Monoclinic Cs4TiO4 from first principles

This crystal was derived from Cs4PtO4 (C2/m; itself a constructed crystal) by replacing Pt by Ti.

Method
VASP relaxed the cell in r2SCAN, with PBE PAW potentials (O, Ti_sv, Cs_sv), a 520 eV cutoff, Gaussian smearing of 0.1 eV. That geometry also served for the hybrid HSE06 (VASP). A copy was also relaxed with PBEsol (VASP) and the machine-learned potential MACE-MPA-0.

Computing times, on virtual CPUs of a shared Intel Xeon server
Method | k-points | One run
r2SCAN (VASP) | 6×6×5 | not given
r2SCAN (GPAW) | 6×6×5 | 8.8 min on 8 CPUs
PBEsol (VASP) | 6×6×5 | not given
HSE06 (VASP) | 3×3×3 | not given
MACE-MPA-0 | n/a | under 1 s on 1 CPU
One run is the wall time to compute the 9-atom cell from scratch, at fixed geometry with those k-points, plus any analysis of its bands, orbitals and charges, which differs between methods.

A machine-learned potential finds that this structure, once disturbed, distorts and gains at least 389 meV per atom.

Structure
The crystal is monoclinic (C2/m). Its primitive cell in POSCAR format:
Cs4TiO4
1.0
2.5039 -5.687 0.0342
6.2138 0.0106 0.0342
-1.7068 1.1113 6.2676
O Cs Ti
4 4 1
Direct
0.9019 0.2973 0.1859
0.0981 0.7027 0.8141
0.7027 0.0981 0.8141
0.2973 0.9019 0.1859
0.1899 0.1899 0.589
0.8101 0.8101 0.411
0.3907 0.3907 0.1627
0.6093 0.6093 0.8373
0 0 0

Cs has 4 O at 2.87 to 3.11 Å; Ti has 4 O at 1.90 Å.

Stability
At 0 K, MACE-MPA-0 finds it unstable, with imaginary vibration at the zone centre (down to 209i cm⁻¹).

Properties
Method | Band gap (eV) | Formation energy (eV/atom) | Volume per atom (Å³) | Bulk modulus (GPa)
r2SCAN | 1.05 | −1.834 | 24.68 | n/a
HSE06 | 2.18 | n/a | n/a | n/a
PBEsol | 0.80 | −1.716 | 23.87 | n/a
MACE-MPA-0 | n/a | −1.760 | 27.82 | 16

In r2SCAN the gap is nearly direct; the valence edge is mainly O p; the conduction edge is mainly Ti d.